Relaxed structures: Co3GaC

In Co3GaC, one C atom in 7 was replaced by B, Si or S. All runs used one cell of 35 atoms, in which the atoms and the lattice relaxed.

B substituting for C in Co3GaC (Pm-3m), 1 in 7, relaxed in r2SCAN:
{"group": "R-3", "cell": {"a": 13.846, "c": 6.41}, "sites": [["B", "3a", 0, 0, 0], ["C", "18f", 0.048, 0.239, 0.665], ["Co", "9d", 0, 0.5, 0.5], ["Co", "18f", 0.0236, 0.6196, 0.8349], ["Co", "18f", 0.0241, 0.1211, 0.8295], ["Co", "18f", 0.0718, 0.8564, 0.4999], ["Ga", "3b", 0, 0, 0.5], ["Ga", "18f", 0.0472, 0.2359, 0.1648]]}

B substituting for C in Co3GaC (Pm-3m), 1 in 7, relaxed in PBEsol:
{"group": "R-3", "cell": {"a": 13.814, "c": 6.396}, "sites": [["B", "3a", 0, 0, 0], ["C", "18f", 0.048, 0.239, 0.665], ["Co", "9d", 0, 0.5, 0.5], ["Co", "18f", 0.0235, 0.6196, 0.835], ["Co", "18f", 0.0241, 0.1212, 0.8293], ["Co", "18f", 0.0719, 0.8563, 0.4999], ["Ga", "3b", 0, 0, 0.5], ["Ga", "18f", 0.0472, 0.236, 0.1649]]}

Si substituting for C in Co3GaC (Pm-3m), 1 in 7, relaxed in r2SCAN:
35
Lattice="-3.7681 3.6727 -3.784 7.423 0.0709 -3.6001 -0.1696 -3.7522 -7.4705" pbc="T T T"
Co 1.684 0.01 -12.926
Ga 3.604 0.181 -11.396
Co 2.117 -1.903 -11.148
Co 4.907 -2.022 -11.05
Ga -0.077 -0.051 -10.927
C 1.612 -1.812 -9.421
Co 4.957 0.032 -9.407
Co 2.125 0.071 -9.366
C 1.836 1.857 -9.256
Co 3.658 2.163 -9.273
C 5.185 -1.794 -9.249
Co -0.001 1.73 -9.134
Co 3.409 -2.006 -8.839
Co -1.427 -0.369 -8.772
Co 1.025 -1.453 -7.778
Ga -0.262 -3.621 -7.536
Co -2.074 1.851 -7.495
Co 1.873 1.957 -7.355
Co 5.456 -1.755 -7.347
Ga 3.537 -0.029 -7.298
Ga -0.129 0.443 -7.011
Si 1.691 -2.295 -5.974
Co -0.43 -1.681 -5.791
Co 3.767 2.1 -5.676
C -1.811 1.768 -5.647
Co 1.784 0.001 -5.539
Co 5.303 0.028 -5.507
C 1.9 1.867 -5.479
Co 0.061 2.021 -5.179
Ga -0.134 -0.166 -3.944
Co -1.996 1.628 -3.821
Ga 3.617 -0.181 -3.611
Co -0.004 1.482 -2.324
Co 1.923 -0.014 -1.767
C -1.783 1.748 -1.845

Si substituting for C in Co3GaC (Pm-3m), 1 in 7, relaxed in PBEsol:
35
Lattice="-3.7464 3.6648 -3.7667 7.4009 0.0669 -3.6078 -0.1518 -3.7464 -7.4551" pbc="T T T"
Co 1.692 0.002 -12.897
Ga 3.615 0.17 -11.373
Co 2.117 -1.92 -11.135
Co 4.924 -2.024 -11.028
Ga -0.046 -0.06 -10.902
C 1.62 -1.809 -9.408
Co 4.973 0.031 -9.378
Co 2.128 0.066 -9.373
Co 3.665 2.154 -9.264
C 5.188 -1.799 -9.231
C 1.847 1.851 -9.241
Co 0.021 1.714 -9.117
Co 3.412 -2.002 -8.831
Co -1.396 -0.378 -8.742
Co 1.041 -1.44 -7.769
Ga -0.25 -3.613 -7.524
Co -2.04 1.844 -7.476
Co 5.456 -1.751 -7.345
Ga 3.537 -0.026 -7.298
Co 1.885 1.95 -7.349
Ga -0.108 0.442 -6.987
Si 1.699 -2.307 -5.977
Co -0.41 -1.686 -5.781
Co 3.758 2.092 -5.661
C -1.804 1.773 -5.626
Co 1.808 -0.006 -5.533
Co 5.293 0.023 -5.504
C 1.896 1.856 -5.482
Co 0.06 2.016 -5.166
Ga -0.124 -0.165 -3.945
Co -1.987 1.652 -3.795
Ga 3.611 -0.18 -3.606
Co -0.002 1.472 -2.324
Co 1.912 -0.005 -1.758
C -1.776 1.742 -1.829

S substituting for C in Co3GaC (Pm-3m), 1 in 7, relaxed in r2SCAN:
35
Lattice="-3.7822 3.827 -3.7346 7.5342 -0.0702 -3.775 0.1049 -3.6626 -7.4105" pbc="T T T"
Co 2.049 0.154 -13.021
Ga 7.573 -3.687 -11.19
Co 2.301 -1.854 -11.181
Co 5.287 -1.686 -11.171
Ga 0.118 0.062 -11.164
Ga 3.772 0.158 -11.161
Co 0.151 -1.91 -9.546
C 1.975 -1.848 -9.342
C 5.587 -1.819 -9.349
Co -1.552 0.013 -9.334
Co 1.999 0.056 -9.336
C 1.9 1.943 -9.333
C -1.737 -1.771 -9.181
Co 5.392 0.039 -9.212
Co 3.759 2.019 -9.242
Co 3.789 -1.946 -9.027
Ga 0.237 -0.034 -7.669
Co 1.798 -1.927 -7.485
Co 5.861 -1.891 -7.466
Ga 3.769 0.051 -7.466
Co 1.658 2.069 -7.486
Co -1.272 1.665 -7.256
Co 1.997 0.127 -5.859
Co 3.848 -1.851 -5.812
Co -0.193 -1.44 -5.846
Co 3.769 1.979 -5.817
Co 5.595 0.003 -5.658
C -1.842 1.91 -5.553
C 1.894 1.943 -5.612
S 1.701 -1.845 -5.313
Co 0.075 1.799 -5.264
Ga 3.764 -0.024 -3.75
Ga -0.028 -0.043 -3.696
Co -1.924 1.968 -3.702
Co 1.943 -0.081 -1.938

S substituting for C in Co3GaC (Pm-3m), 1 in 7, relaxed in PBEsol:
35
Lattice="-3.7708 3.8205 -3.7447 7.4864 -0.0654 -3.7551 0.0879 -3.6428 -7.3998" pbc="T T T"
Co 1.975 0.166 -13.009
C 5.732 -1.828 -12.935
Ga 7.503 -3.662 -11.17
Co 2.235 -1.83 -11.166
Ga 0.093 0.081 -11.154
Ga 3.753 0.166 -11.161
Co 5.262 -1.698 -11.143
Co 0.122 -1.892 -9.513
C 1.938 -1.825 -9.324
C 5.541 -1.806 -9.318
Co -1.584 0.026 -9.312
Co 1.974 0.068 -9.334
C 1.879 1.944 -9.33
Co 3.74 2.012 -9.275
Co 5.381 0.039 -9.164
Co 3.746 -1.912 -9.026
Ga 0.213 0.008 -7.656
Co 1.784 -1.905 -7.467
Ga 3.733 0.062 -7.451
Co 1.682 2.068 -7.485
Co 5.801 -1.882 -7.446
Co -1.381 1.647 -7.244
Co -0.203 -1.432 -5.86
Co 3.808 -1.844 -5.756
Co 1.975 0.14 -5.843
Co 3.74 1.991 -5.788
Co 5.555 -0.002 -5.649
C 1.878 1.95 -5.609
C -1.839 1.919 -5.523
S 1.678 -1.824 -5.32
Co 0.056 1.808 -5.296
Ga -0.004 -0.034 -3.706
Ga 3.725 -0.041 -3.739
Co -1.919 1.977 -3.691
Co 1.93 -0.067 -1.935
